Relaxed structures: P31c Ge3N4(10-10) on F-43m ZnTe(110)

1 cell of Ge3N4(10-10) on 2 of ZnTe(110), with [0001] along [001]; the film is strained by +4.9% and +2.5% in the plane and −2.5% along its normal. The learned potential PET-MAD placed the film on the substrate, for up to three pairs of terminations. DFT then relaxed up to 6 Å on each side of the interface, with the rest of the substrate held and the rest of the film rigid, and the same atoms of each slab alone.

The interface (36 Ge, 48 N, 18 Te and 18 Zn atoms), relaxed in r2SCAN+rVV10:
120
Lattice="0 6.0853 0 -8.606 0 0 0 0 53.76" pbc="T T F"
Te -6.458 4.4 7.295
Te -2.155 4.4 7.295
Zn -4.308 5.62 8.023
Zn -0.005 5.62 8.023
Zn -6.456 3.059 9.556
Zn -2.153 3.059 9.556
Te -4.306 1.528 9.66
Te -0.003 1.528 9.66
Te -6.454 4.547 11.764
Te -2.151 4.547 11.764
Zn -4.302 6.075 11.807
Zn 0.001 6.075 11.807
Te -4.303 1.521 13.93
Te 0 1.521 13.93
Zn -6.455 3.043 13.93
Zn -2.151 3.043 13.93
Zn -4.303 0 16.081
Zn 0 0 16.081
Te -6.455 4.564 16.081
Te -2.151 4.564 16.081
Te -4.303 1.521 18.233
Te 0 1.521 18.233
Zn -6.455 3.043 18.233
Zn -2.151 3.043 18.233
Zn -0.006 0.072 20.449
Te -6.474 4.565 20.374
Te -2.137 4.589 20.367
Zn -4.308 6.082 20.377
Zn -6.566 2.869 22.418
Te -4.24 1.595 22.5
Zn -1.954 3.101 22.503
Te -0.044 1.373 22.727
Zn -4.293 5.58 23.986
Te -6.726 4.75 24.328
Te -2.349 4.22 24.902
Zn -1.477 0.185 26.114
Ge -6.256 3.715 26.589
N -5.927 1.887 27.075
N -2.849 0.982 27.282
N -7.988 3.467 27.405
Ge -4.608 0.687 27.546
N -5.353 5.027 27.508
N -0.188 0.399 27.788
Ge -7.538 1.768 28.025
Ge -8.479 4.778 28.591
Ge -1.946 0.615 28.834
Ge -5.343 4.855 29.336
N -1.591 4.895 29.355
N -4.488 0.441 29.491
N -7.093 1.822 29.817
N -7.106 4.835 29.849
N -4.374 3.385 29.861
N -1.546 1.986 30.025
Ge -2.544 3.583 30.287
Ge -5.319 1.843 30.361
Ge -8.523 1.849 30.957
Ge -7.469 4.86 31.619
N -8.429 0.319 31.987
N -8.528 3.392 31.975
N -2.832 3.948 32.097
N -5.257 1.981 32.199
N -5.82 4.992 32.51
Ge -4.552 3.617 32.755
Ge -1.339 3.62 33.163
Ge -5.639 0.577 33.359
Ge -0.252 0.575 33.768
N -1.522 1.949 34.01
N -0.951 5.021 34.322
N -7.135 0.905 34.419
N -4.224 0.347 34.548
N -4.122 3.363 34.536
Ge -3.151 1.815 34.928
Ge -4.252 4.877 35.581
Ge -6.871 0.514 36.204
Ge -1 4.869 36.161
N -5.961 4.961 36.396
N -0.076 0.322 36.713
N -2.782 1.833 36.728
N -0.076 3.363 36.739
N -2.779 4.876 36.726
N -5.96 1.917 37.052
Ge -6.869 3.555 37.243
Ge -1.002 1.826 37.29
Ge -4.252 1.835 37.874
Ge -3.15 4.858 38.526
N -4.126 0.319 38.916
N -4.225 3.392 38.904
N -7.135 3.948 39.026
N -0.954 1.981 39.128
N -1.517 4.992 39.439
Ge -0.249 3.617 39.683
Ge -5.642 3.62 40.092
Ge -1.336 0.577 40.288
Ge -4.555 0.575 40.697
N -5.825 1.949 40.939
N -2.832 0.905 41.348
N -5.254 5.021 41.251
N -8.527 0.347 41.477
N -8.425 3.363 41.465
Ge -7.479 1.813 41.819
Ge -8.551 4.892 42.505
Ge -5.336 4.909 43.069
Ge -2.526 0.542 43.185
N -1.53 5.031 43.491
N -4.384 0.351 43.601
N -7.109 1.784 43.59
N -7.092 4.918 43.616
N -4.544 3.493 43.918
Ge -5.345 1.852 44.017
N -1.622 1.867 44.152
Ge -8.499 1.753 44.828
Ge -1.823 3.701 44.84
Ge -7.553 4.748 45.385
N -0.103 3.411 45.62
Ge -4.498 3.776 45.829
N -5.295 2.006 45.94
N -7.94 0.423 46.03
N -2.861 4.184 46.211
N -5.917 4.867 46.368
Ge -6.172 0.581 46.462

The strained slab of P31c Ge3N4(10-10) alone (36 Ge and 48 N atoms), relaxed in r2SCAN+rVV10:
84
Lattice="0 6.0853 0 -8.606 0 0 0 0 33.6" pbc="T T F"
Ge -6.182 3.641 7.022
N -5.912 1.85 7.19
N -2.854 1.143 7.304
N -7.94 3.463 7.505
N -5.311 5.068 7.579
Ge -4.498 0.745 7.689
N -0.107 0.372 7.918
Ge -7.552 1.712 8.143
Ge -1.83 0.668 8.691
Ge -8.499 4.795 8.693
N -1.615 4.92 9.378
Ge -5.35 4.889 9.489
N -4.544 0.446 9.602
N -7.091 1.863 9.915
N -4.38 3.397 9.926
N -7.111 4.818 9.94
N -1.521 2.005 10.025
Ge -2.525 3.596 10.333
Ge -5.334 1.868 10.453
Ge -8.551 1.855 11.02
Ge -7.477 4.862 11.707
N -8.43 0.324 12.062
N -8.529 3.397 12.05
N -2.832 3.953 12.172
N -5.258 1.986 12.275
N -5.821 4.997 12.585
Ge -4.553 3.623 12.83
Ge -1.34 3.625 13.238
Ge -5.64 0.583 13.434
Ge -0.253 0.581 13.843
N -1.523 1.954 14.085
N -0.952 5.026 14.397
N -7.135 0.91 14.495
N -4.224 0.353 14.623
N -4.122 3.369 14.611
Ge -3.152 1.82 15.003
Ge -4.252 4.883 15.656
Ge -1.001 4.874 16.236
Ge -6.872 0.519 16.279
N -5.962 4.966 16.471
N -0.077 0.327 16.788
N -2.782 1.838 16.803
N -0.076 3.368 16.814
N -2.779 4.881 16.801
N -5.96 1.922 17.127
Ge -6.87 3.56 17.319
Ge -1.003 1.831 17.366
Ge -4.253 1.841 17.949
Ge -3.151 4.864 18.601
N -4.127 0.324 18.991
N -4.226 3.397 18.979
N -7.135 3.953 19.101
N -0.955 1.986 19.203
N -1.518 4.997 19.514
Ge -0.25 3.623 19.759
Ge -5.643 3.625 20.167
Ge -1.337 0.583 20.363
Ge -4.556 0.581 20.772
N -5.826 1.954 21.014
N -5.255 5.026 21.326
N -2.832 0.91 21.423
N -8.425 3.369 21.54
N -8.527 0.353 21.552
Ge -7.48 1.819 21.895
Ge -8.551 4.897 22.58
Ge -5.336 4.914 23.144
Ge -2.527 0.547 23.26
N -1.53 5.036 23.566
N -4.385 0.357 23.676
N -7.11 1.79 23.665
N -7.093 4.924 23.691
N -4.545 3.498 23.993
Ge -5.345 1.857 24.092
N -1.622 1.872 24.227
Ge -8.5 1.758 24.903
Ge -1.823 3.706 24.915
Ge -7.554 4.753 25.46
N -0.103 3.416 25.695
Ge -4.498 3.781 25.904
N -5.296 2.011 26.015
N -7.94 0.428 26.105
N -2.862 4.19 26.286
N -5.917 4.872 26.444
Ge -6.173 0.587 26.537
